Relaxed structures from a DFT study of Tc on C's site in C (Fd-3m)

They can include metastable forms and reference structures, such as a clean host or a free molecule. Learned potentials proposed many of the starting structures, and made any amorphous part.

A periodic cell (C255Tc, charge +1, net moment 2 μB), relaxed in HSE06:
256
Lattice="-7.0907 7.0907 7.0907 7.0907 -7.0907 7.0907 7.0907 7.0907 -7.0907" pbc="T T T"
C 6.201 6.202 -6.199
C 7.085 5.321 -5.317
C 5.317 7.09 -5.314
C 6.202 4.432 -4.431
C 4.432 6.205 -4.429
C 3.548 3.546 -3.544
C 7.086 3.546 -3.546
C 5.317 5.318 -3.545
C 3.549 7.095 -3.544
C 2.666 2.662 -2.656
C 9.732 2.658 -2.659
C 4.433 4.432 -2.659
C 7.971 4.434 -2.662
C 2.668 6.214 -2.658
C 6.203 6.205 -2.661
C 4.433 7.979 -2.66
C 3.548 1.774 -1.772
C 7.086 1.772 -1.772
C 5.318 3.541 -1.777
C 8.857 3.546 -1.771
C 1.789 3.554 -1.764
C 3.55 5.321 -1.773
C 7.089 5.315 -1.777
C 1.775 7.095 -1.773
C 5.318 7.09 -1.776
C 3.544 8.864 -1.776
C 10.588 1.761 -1.725
C 2.664 0.889 -0.884
C 6.202 0.887 -0.886
C 4.433 2.659 -0.886
C 7.971 2.656 -0.884
C 2.668 4.437 -0.881
C 6.204 4.422 -0.896
C 0.891 6.214 -0.881
C 4.434 6.202 -0.891
C 2.656 7.98 -0.891
C 9.712 0.88 -0.849
C 0.923 2.665 -0.849
C 0 -0.001 0.006
C 3.546 0.005 -0.002
C 7.085 0.001 0.003
C 10.627 -0.008 0.018
C 1.79 1.775 0.018
C 5.317 1.773 0
C 8.845 1.771 0.018
C 3.55 3.544 0.003
C 7.089 3.541 -0.002
C 0.008 3.554 0.018
C 1.775 5.321 0.004
C 5.32 5.3 -0.018
C -0.002 7.095 0.003
C 3.544 7.09 -0.006
C 1.754 8.866 -0.018
C 6.21 6.168 0.85
C 2.622 9.756 0.85
C 2.653 -0.877 0.882
C 6.201 -0.881 0.884
C 9.744 -0.891 0.896
C 0.888 0.889 0.892
C 4.432 0.889 0.887
C 7.967 0.886 0.897
C 11.519 0.884 0.894
C -0.884 2.662 0.894
C 2.668 2.659 0.897
C 6.203 2.657 0.887
C 9.747 2.656 0.892
C 0.891 4.437 0.896
C 4.434 4.427 0.884
C 7.982 4.422 0.882
C -0.887 6.214 0.897
C 2.66 6.206 0.888
C 0.88 7.98 0.884
C 4.432 7.978 0.87
C 0.876 11.528 0.882
C 5.33 7.043 1.726
C 3.497 8.876 1.726
C 3.536 -1.755 1.765
C 7.091 -1.767 1.772
C 10.636 -1.775 1.778
C 1.769 0.005 1.774
C 5.317 0.004 1.772
C 8.86 0.001 1.778
C 0 1.774 1.777
C 3.549 1.774 1.777
C 7.086 1.772 1.777
C 10.635 1.772 1.777
C -1.772 3.546 1.777
C 1.775 3.544 1.778
C 5.318 3.542 1.772
C 8.866 3.541 1.774
C -0.002 5.321 1.778
C 3.544 5.312 1.772
C 7.099 5.301 1.765
C -1.772 7.095 1.777
C 1.766 7.09 1.772
C -0.004 8.864 1.772
C -1.774 10.632 1.777
C 1.755 10.645 1.765
C 9.754 -2.657 2.662
C 2.622 -2.622 2.653
C 6.203 -2.642 2.66
C 0.876 -0.876 2.659
C 4.428 -0.878 2.657
C 7.979 -0.881 2.662
C -0.889 0.888 2.661
C 2.658 0.889 2.66
C 6.202 0.888 2.661
C 9.749 0.887 2.662
C -2.658 2.657 2.661
C 0.886 2.659 2.662
C 4.433 2.657 2.661
C 7.976 2.657 2.66
C -0.887 4.432 2.662
C 2.656 4.426 2.662
C 6.207 4.424 2.657
C -2.657 6.205 2.66
C 0.88 6.202 2.662
C 4.432 6.188 2.66
C -0.889 7.979 2.661
C 2.642 7.978 2.66
C -2.658 9.748 2.661
C 0.878 9.753 2.657
C 3.497 -3.498 3.534
C 1.754 -1.755 3.543
C 5.317 -1.762 3.546
C 8.881 -1.754 3.548
C -0.005 0.004 3.545
C 3.544 0.004 3.545
C 7.091 0.004 3.546
C -1.773 1.773 3.546
C 1.772 1.773 3.546
C 5.317 1.773 3.546
C 8.863 1.773 3.546
C -3.542 3.541 3.545
C -0.005 3.541 3.547
C 3.544 3.542 3.547
C 7.091 3.542 3.545
C -1.773 5.318 3.546
C 1.754 5.3 3.548
C 5.317 5.307 3.546
C -3.542 7.09 3.545
C -0.004 7.09 3.547
C -1.773 8.863 3.546
C 1.761 8.863 3.546
C 7.138 -3.498 3.558
C 3.497 7.043 3.558
C 4.432 -2.642 4.431
C 8.013 -2.622 4.438
C 2.656 -0.881 4.429
C 6.207 -0.878 4.435
C 0.886 0.887 4.43
C 4.433 0.888 4.43
C 7.976 0.889 4.431
C -0.889 2.657 4.43
C 2.658 2.657 4.431
C 6.202 2.657 4.43
C 9.749 2.659 4.43
C -2.659 4.432 4.43
C 0.876 4.422 4.432
C 4.428 4.424 4.435
C 7.979 4.427 4.429
C -4.427 6.202 4.429
C -0.889 6.204 4.432
C 2.622 6.168 4.438
C 6.203 6.188 4.431
C -2.658 7.979 4.43
C 0.878 7.974 4.435
C -0.889 9.748 4.43
C 6.376 -4.26 4.604
C 4.259 7.805 4.604
C 3.544 -1.767 5.319
C 7.099 -1.755 5.327
C 1.775 0.001 5.314
C 5.318 0.004 5.319
C 0 1.772 5.315
C 3.549 1.772 5.314
C 7.086 1.774 5.314
C -1.774 3.546 5.315
C 1.769 3.541 5.317
C 5.317 3.542 5.319
C 8.86 3.544 5.314
C -3.545 5.321 5.314
C -0.005 5.315 5.317
C 3.536 5.301 5.327
C 7.091 5.312 5.319
C -5.313 7.09 5.319
C -1.774 7.095 5.314
C 1.755 7.082 5.327
C 7.138 -5.306 5.366
C 5.329 -3.498 5.366
C 5.305 7.043 5.366
C 6.203 -6.204 6.222
C 4.432 -4.432 6.221
C 2.66 -2.661 6.203
C 6.21 -2.622 6.242
C 0.891 -0.891 6.195
C 4.434 -0.881 6.207
C -0.884 0.884 6.197
C 2.668 0.886 6.195
C 6.203 0.889 6.205
C -2.662 2.662 6.197
C 0.888 2.656 6.199
C 4.432 2.657 6.205
C 7.967 2.659 6.195
C -4.437 4.437 6.195
C -0.89 4.434 6.199
C 2.653 4.422 6.21
C 6.201 4.426 6.207
C -2.66 6.214 6.195
C 0.876 6.199 6.21
C 4.425 6.168 6.242
C 5.317 -5.318 7.102
C 3.544 -3.544 7.097
C 1.775 -1.776 7.088
C 5.32 -1.755 7.109
C 0.008 -0.008 7.074
C 3.549 0.001 7.088
C -1.773 1.773 7.08
C 1.79 1.771 7.073
C 5.317 1.773 7.091
C 0 3.546 7.085
C 3.546 3.541 7.094
C 7.085 3.544 7.088
C -3.554 3.554 7.074
C -5.322 5.321 7.088
C -1.775 5.336 7.073
C 1.769 5.315 7.094
C 5.315 5.3 7.109
C 0.923 0.88 7.941
C -2.666 4.469 7.94
C 4.434 -2.657 7.983
C 2.668 -0.891 7.972
C 4.433 0.887 7.977
C -0.888 2.658 7.961
C 2.664 2.656 7.975
C 6.202 2.659 7.977
C 0.884 4.43 7.979
C 4.431 4.422 7.987
C 0.047 1.761 8.816
C -1.785 3.593 8.816
C 3.549 -1.775 8.865
C 1.789 -0.008 8.855
C 3.548 1.772 8.863
C 1.778 3.546 8.863
C -0.715 0.714 9.578
C -2.832 2.831 9.578
C 2.668 -2.669 9.75
C 0.923 -0.923 9.744
C 2.666 0.884 9.747
C 0.903 2.658 9.751
C 1.79 -1.791 10.634
C 0.047 -0.047 10.624
Tc -1.773 1.773 10.636
C 1.783 1.773 10.636
C 0.903 0.887 11.522
C 0.884 -0.885 13.294

A periodic cell (C255Tc, net moment 1 μB), relaxed in HSE06:
256
Lattice="-7.0907 7.0907 7.0907 7.0907 -7.0907 7.0907 7.0907 7.0907 -7.0907" pbc="T T T"
C 7.088 7.091 -7.088
C 6.2 6.202 -6.2
C 7.085 5.321 -5.317
C 5.316 7.09 -5.315
C 6.202 4.431 -4.431
C 4.432 6.205 -4.43
C 3.547 3.546 -3.544
C 7.088 3.546 -3.546
C 5.317 5.318 -3.545
C 3.55 7.096 -3.544
C 2.663 2.662 -2.657
C 4.433 4.431 -2.659
C 7.972 4.435 -2.662
C 2.67 6.216 -2.658
C 6.203 6.205 -2.66
C 4.434 7.979 -2.66
C 2.66 9.749 -2.66
C 3.547 1.774 -1.773
C 7.088 1.772 -1.773
C 5.319 3.54 -1.778
C 8.86 3.545 -1.774
C 1.787 3.555 -1.765
C 3.55 5.321 -1.773
C 7.089 5.315 -1.777
C 1.776 7.097 -1.772
C 5.318 7.09 -1.775
C 3.545 8.865 -1.774
C 10.596 1.757 -1.733
C 2.662 0.889 -0.885
C 6.202 0.887 -0.887
C 9.716 0.882 -0.853
C 13.29 0.886 -0.877
C 0.918 2.663 -0.853
C 4.433 2.658 -0.887
C 7.973 2.656 -0.885
C 2.667 4.436 -0.881
C 6.204 4.42 -0.898
C 0.891 6.215 -0.88
C 4.434 6.202 -0.89
C 2.658 7.98 -0.889
C 3.544 0.006 -0.004
C 7.086 0.001 0.003
C 10.628 -0.01 0.016
C 1.788 1.776 0.016
C 5.317 1.773 -0.001
C 8.847 1.769 0.016
C 3.549 3.544 0.003
C 7.09 3.539 -0.004
C 0.007 3.555 0.016
C 1.776 5.322 0.004
C 5.321 5.297 -0.02
C 0 7.097 0.005
C 3.546 7.091 -0.002
C 7.097 7.081 -0.015
C 1.756 8.867 -0.016
C 6.208 6.163 0.849
C 2.653 -0.875 0.881
C 6.201 -0.88 0.884
C 9.745 -0.891 0.895
C 0.886 0.889 0.89
C 4.431 0.889 0.886
C 7.968 0.887 0.895
C 11.52 0.884 0.892
C -0.885 2.662 0.892
C 2.667 2.659 0.895
C 6.204 2.656 0.886
C 9.749 2.656 0.89
C 0.89 4.436 0.895
C 4.434 4.425 0.884
C 7.982 4.421 0.881
C -0.887 6.216 0.898
C 2.661 6.206 0.89
C 0.883 7.98 0.886
C 4.436 7.977 0.877
C -0.888 9.749 0.888
C 2.626 9.754 0.854
C 0.877 11.527 0.882
C 5.337 7.036 1.725
C 3.505 8.879 1.733
C 3.535 -1.752 1.764
C 7.09 -1.766 1.773
C 10.636 -1.776 1.778
C 1.768 0.006 1.773
C 5.316 0.005 1.772
C 8.861 0.001 1.777
C -0.001 1.774 1.775
C 3.548 1.774 1.777
C 7.086 1.772 1.777
C 10.636 1.772 1.775
C -1.772 3.546 1.775
C 1.774 3.544 1.777
C 5.318 3.541 1.772
C 8.867 3.539 1.773
C -0.001 5.321 1.778
C 3.545 5.311 1.773
C 7.099 5.298 1.764
C -1.772 7.096 1.779
C 1.769 7.091 1.775
C -0.003 8.865 1.774
C -1.774 10.631 1.779
C 1.757 10.646 1.766
C 6.369 7.802 2.495
C 9.753 -2.656 2.663
C 2.62 -2.617 2.655
C 6.203 -2.641 2.66
C 0.874 -0.874 2.659
C 4.428 -0.877 2.657
C 7.98 -0.88 2.662
C -0.889 0.889 2.66
C 2.658 0.889 2.66
C 6.202 0.888 2.661
C 9.75 0.887 2.661
C -2.657 2.657 2.66
C 0.885 2.658 2.661
C 4.433 2.657 2.661
C 7.977 2.656 2.66
C -0.888 4.431 2.661
C 2.655 4.425 2.662
C 6.207 4.423 2.657
C -2.658 6.205 2.66
C 0.881 6.201 2.663
C 4.432 6.186 2.66
C 8.014 6.162 2.655
C -0.888 7.979 2.662
C 2.649 7.977 2.664
C -2.659 9.748 2.662
C 0.881 9.752 2.657
C 3.497 -3.491 3.526
C 1.752 -1.751 3.542
C 5.317 -1.76 3.546
C 8.883 -1.751 3.549
C -0.006 0.005 3.545
C 3.544 0.005 3.545
C 7.091 0.005 3.547
C -1.773 1.773 3.546
C 1.771 1.773 3.546
C 5.317 1.773 3.546
C 8.864 1.773 3.546
C -3.54 3.54 3.545
C -0.006 3.54 3.547
C 3.544 3.541 3.547
C 7.091 3.541 3.545
C -1.773 5.318 3.546
C 1.752 5.296 3.549
C 5.317 5.306 3.546
C 8.883 5.296 3.542
C 7.138 7.036 3.526
C -3.544 7.09 3.545
C -0.003 7.09 3.547
C -1.773 8.863 3.546
C 1.767 8.863 3.546
C 7.138 -3.491 3.565
C 3.497 7.036 3.565
C 4.432 -2.641 4.431
C 8.014 -2.617 4.436
C 2.655 -0.88 4.43
C 6.207 -0.877 4.435
C 0.885 0.887 4.431
C 4.433 0.888 4.431
C 7.977 0.889 4.432
C -0.889 2.657 4.431
C 2.658 2.656 4.432
C 6.202 2.657 4.431
C -2.659 4.431 4.43
C 0.874 4.42 4.432
C 4.428 4.423 4.435
C 7.98 4.425 4.43
C -4.428 6.201 4.429
C -0.889 6.205 4.431
C 2.62 6.162 4.436
C 6.203 6.186 4.431
C -2.659 7.979 4.43
C 0.881 7.974 4.434
C -0.888 9.748 4.43
C 2.649 9.75 4.427
C 6.369 -4.257 4.597
C 4.266 7.802 4.597
C 3.545 -1.766 5.318
C 7.099 -1.752 5.328
C 1.774 0.001 5.314
C 5.318 0.005 5.32
C -0.001 1.772 5.317
C 3.548 1.772 5.315
C 7.086 1.774 5.315
C -1.774 3.546 5.316
C 1.768 3.539 5.319
C 5.316 3.541 5.32
C 8.861 3.544 5.314
C -3.545 5.321 5.313
C -0.006 5.315 5.318
C 3.535 5.298 5.328
C 7.09 5.311 5.318
C -5.316 7.091 5.317
C -1.774 7.096 5.313
C 1.757 7.081 5.326
C 7.13 -5.303 5.358
C 5.337 -3.491 5.366
C 5.298 7.036 5.366
C 4.436 -4.431 6.214
C 2.661 -2.661 6.202
C 6.208 -2.617 6.243
C 0.89 -0.891 6.196
C 4.434 -0.88 6.208
C -0.885 0.884 6.2
C 2.667 0.887 6.196
C 6.204 0.889 6.206
C -2.662 2.662 6.2
C 0.886 2.656 6.202
C 4.431 2.656 6.206
C 7.968 2.659 6.196
C -4.437 4.436 6.196
C -0.89 4.435 6.201
C 2.653 4.421 6.21
C 6.201 4.425 6.208
C -2.66 6.216 6.193
C 0.877 6.2 6.209
C 4.427 6.163 6.243
C 7.974 6.206 6.202
C 5.317 -5.318 7.096
C 3.546 -3.545 7.094
C 1.776 -1.777 7.087
C 5.321 -1.751 7.111
C 3.549 0.001 7.089
C -1.773 1.773 7.086
C 1.788 1.769 7.075
C 5.317 1.773 7.092
C -0.002 3.545 7.088
C 3.544 3.539 7.096
C 7.086 3.544 7.089
C -3.553 3.555 7.076
C -5.323 5.322 7.087
C -1.777 5.34 7.071
C 1.768 5.314 7.095
C 5.314 5.297 7.111
C 0.918 0.882 7.945
C -2.664 4.473 7.94
C 4.434 -2.656 7.982
C 2.667 -0.891 7.973
C 4.433 0.887 7.979
C -0.892 2.659 7.968
C 2.662 2.656 7.977
C 0.883 4.43 7.98
C 4.431 4.42 7.989
C 0.039 1.757 8.824
C -1.793 3.6 8.816
C 3.55 -1.776 8.864
C 1.787 -0.01 8.856
C 3.547 1.772 8.864
C 1.775 3.545 8.865
C -2.825 2.834 9.585
C 2.67 -2.671 9.75
C 2.663 0.884 9.748
C 0.895 2.659 9.755
Tc -1.773 1.773 10.636
C 1.777 1.773 10.636
C 0.895 0.886 11.518

A periodic cell (C255Tc, charge -1), relaxed in HSE06:
256
Lattice="-7.0907 7.0907 7.0907 7.0907 -7.0907 7.0907 7.0907 7.0907 -7.0907" pbc="T T T"
C 6.201 6.202 -6.2
C 7.085 5.322 -5.318
C 5.316 7.091 -5.316
C 6.202 4.431 -4.431
C 4.432 6.205 -4.43
C 3.547 3.545 -3.544
C 7.088 3.545 -3.546
C 5.318 5.318 -3.545
C 3.55 7.096 -3.544
C 2.663 2.661 -2.657
C 4.433 4.431 -2.66
C 7.972 4.434 -2.662
C 2.67 6.216 -2.659
C 6.203 6.205 -2.661
C 4.434 7.979 -2.66
C 3.547 1.774 -1.772
C 7.088 1.771 -1.772
C 5.319 3.54 -1.778
C 8.86 3.543 -1.774
C 1.789 3.554 -1.763
C 3.55 5.322 -1.773
C 7.09 5.314 -1.778
C 1.776 7.096 -1.773
C 5.319 7.091 -1.775
C 3.545 8.865 -1.775
C 10.589 1.749 -1.726
C 2.663 0.889 -0.884
C 6.202 0.887 -0.887
C 4.433 2.658 -0.887
C 7.972 2.656 -0.884
C 2.668 4.436 -0.881
C 6.204 4.42 -0.898
C 0.891 6.214 -0.881
C 4.434 6.202 -0.89
C 2.656 7.98 -0.89
C 9.711 0.884 -0.848
C 0.924 2.661 -0.848
C -0.002 0.002 0.003
C 3.545 0.005 -0.003
C 7.085 0 0.004
C 10.627 -0.009 0.017
C 1.792 1.777 0.021
C 5.318 1.773 0
C 8.843 1.768 0.021
C 3.55 3.545 0.004
C 7.09 3.54 -0.003
C 0.009 3.554 0.017
C 1.777 5.322 0.005
C 5.322 5.298 -0.02
C -0.001 7.096 0.004
C 3.547 7.092 -0.002
C 1.752 8.868 -0.02
C 6.206 6.166 0.848
C 2.62 9.752 0.848
C 2.654 -0.877 0.882
C 6.201 -0.882 0.884
C 9.744 -0.891 0.896
C 0.888 0.889 0.891
C 4.432 0.888 0.887
C 7.965 0.886 0.898
C 11.52 0.884 0.891
C -0.885 2.661 0.891
C 2.67 2.659 0.898
C 6.203 2.657 0.887
C 9.747 2.656 0.891
C 0.891 4.436 0.896
C 4.434 4.427 0.884
C 7.981 4.422 0.882
C -0.887 6.216 0.898
C 2.662 6.207 0.89
C 0.882 7.98 0.884
C 4.434 7.98 0.879
C 0.876 11.527 0.882
C 5.341 7.044 1.726
C 3.498 8.886 1.726
C 3.536 -1.756 1.764
C 7.088 -1.77 1.775
C 10.636 -1.777 1.778
C 1.768 0.005 1.773
C 5.316 0.002 1.773
C 8.859 0 1.778
C -0.001 1.774 1.775
C 3.55 1.774 1.779
C 7.085 1.771 1.779
C 10.636 1.771 1.775
C -1.772 3.545 1.775
C 1.776 3.545 1.778
C 5.319 3.543 1.773
C 8.867 3.54 1.773
C -0.001 5.322 1.778
C 3.547 5.315 1.775
C 7.099 5.301 1.764
C -1.772 7.096 1.779
C 1.77 7.092 1.775
C -0.003 8.865 1.773
C -1.775 10.63 1.779
C 1.756 10.645 1.764
C 6.201 -2.651 2.662
C 9.753 -2.657 2.662
C 2.62 -2.621 2.657
C 0.874 -0.875 2.66
C 4.429 -0.882 2.657
C 7.979 -0.882 2.662
C -0.889 0.889 2.66
C 2.659 0.888 2.66
C 6.202 0.887 2.662
C 9.75 0.887 2.661
C -2.657 2.657 2.66
C 0.885 2.658 2.661
C 4.434 2.658 2.662
C 7.976 2.657 2.66
C -0.888 4.431 2.661
C 2.656 4.427 2.662
C 6.206 4.427 2.657
C -2.658 6.205 2.66
C 0.882 6.202 2.662
C 4.434 6.196 2.662
C -0.888 7.979 2.662
C 2.651 7.98 2.662
C -2.659 9.747 2.662
C 0.881 9.752 2.657
C 3.498 -3.499 3.522
C 1.752 -1.753 3.541
C 5.318 -1.769 3.546
C -0.006 0.005 3.544
C 3.545 0.002 3.544
C 7.09 0.002 3.547
C -1.773 1.773 3.546
C 1.772 1.773 3.546
C 5.318 1.773 3.546
C 8.863 1.773 3.546
C -3.54 3.54 3.544
C -0.006 3.54 3.547
C 3.545 3.543 3.547
C 7.09 3.543 3.544
C -1.773 5.318 3.546
C 5.318 5.314 3.546
C -3.544 7.091 3.544
C -0.003 7.091 3.547
C -1.773 8.863 3.546
C 1.768 8.863 3.546
C 7.137 -3.499 3.569
C 8.883 -1.753 3.55
C 1.752 5.298 3.55
C 3.498 7.044 3.569
C 4.434 -2.651 4.429
C 8.015 -2.621 4.434
C 2.656 -0.882 4.429
C 6.206 -0.882 4.434
C 0.885 0.887 4.43
C 4.434 0.887 4.43
C 7.976 0.888 4.431
C -0.889 2.657 4.431
C 2.659 2.657 4.431
C 6.202 2.658 4.43
C 9.75 2.658 4.43
C -2.659 4.431 4.43
C 0.874 4.42 4.432
C 4.429 4.427 4.434
C 7.979 4.427 4.429
C -4.428 6.202 4.429
C -0.889 6.205 4.431
C 2.62 6.166 4.434
C 6.201 6.196 4.429
C -2.659 7.979 4.43
C 0.881 7.975 4.434
C -0.888 9.747 4.43
C 2.651 9.747 4.429
C 6.369 -4.267 4.597
C 4.266 7.812 4.597
C 3.547 -1.77 5.316
C 7.099 -1.756 5.327
C 1.776 0 5.313
C 5.319 0.002 5.318
C -0.001 1.771 5.316
C 3.55 1.771 5.313
C 7.085 1.774 5.313
C -1.774 3.545 5.316
C 1.768 3.54 5.318
C 5.316 3.543 5.318
C 8.859 3.545 5.313
C -3.546 5.322 5.313
C -0.006 5.314 5.318
C 3.536 5.301 5.327
C 7.088 5.315 5.316
C -5.316 7.092 5.316
C -1.775 7.096 5.313
C 1.756 7.082 5.327
C 7.137 -5.295 5.365
C 5.341 -3.499 5.365
C 5.294 7.044 5.365
C 6.201 -6.202 6.212
C 4.434 -4.435 6.212
C 2.662 -2.662 6.201
C 6.206 -2.621 6.243
C 0.891 -0.891 6.195
C 4.434 -0.882 6.207
C -0.885 0.884 6.2
C 2.67 0.886 6.193
C 6.203 0.888 6.204
C -2.662 2.661 6.2
C 0.888 2.656 6.2
C 4.432 2.657 6.204
C 7.965 2.659 6.193
C -4.437 4.436 6.195
C -0.89 4.434 6.2
C 2.654 4.422 6.21
C 6.201 4.427 6.207
C -2.659 6.216 6.193
C 0.876 6.199 6.209
C 4.429 6.166 6.243
C 5.318 -5.318 7.095
C 3.547 -3.547 7.093
C 1.777 -1.777 7.086
C 5.322 -1.753 7.111
C 0.009 -0.009 7.074
C 3.55 0 7.087
C -1.773 1.773 7.087
C 1.792 1.768 7.071
C 5.318 1.773 7.091
C -0.002 3.543 7.088
C 3.545 3.54 7.095
C 7.085 3.545 7.087
C -3.555 3.554 7.074
C -5.323 5.322 7.086
C -1.778 5.338 7.071
C 1.768 5.313 7.095
C 5.313 5.298 7.111
C 0.924 0.884 7.939
C -2.662 4.47 7.939
C 4.434 -2.657 7.981
C 2.668 -0.891 7.972
C 4.433 0.887 7.978
C -0.89 2.656 7.97
C 2.663 2.656 7.975
C 6.202 2.658 7.978
C 0.883 4.428 7.98
C 4.431 4.42 7.989
C 0.046 1.749 8.817
C -1.796 3.592 8.817
C 3.55 -1.777 8.864
C 1.789 -0.009 8.855
C 3.547 1.771 8.864
C 1.775 3.543 8.866
C -0.722 0.721 9.585
C -2.825 2.824 9.585
C 0.924 -0.925 9.748
C 2.663 0.884 9.748
C 2.67 -2.671 9.75
C 0.894 2.656 9.753
C 1.792 -1.793 10.632
C 0.046 -0.047 10.613
Tc -1.773 1.772 10.636
C 1.776 1.773 10.636
C 0.894 0.889 11.52
C 0.883 -0.883 13.292
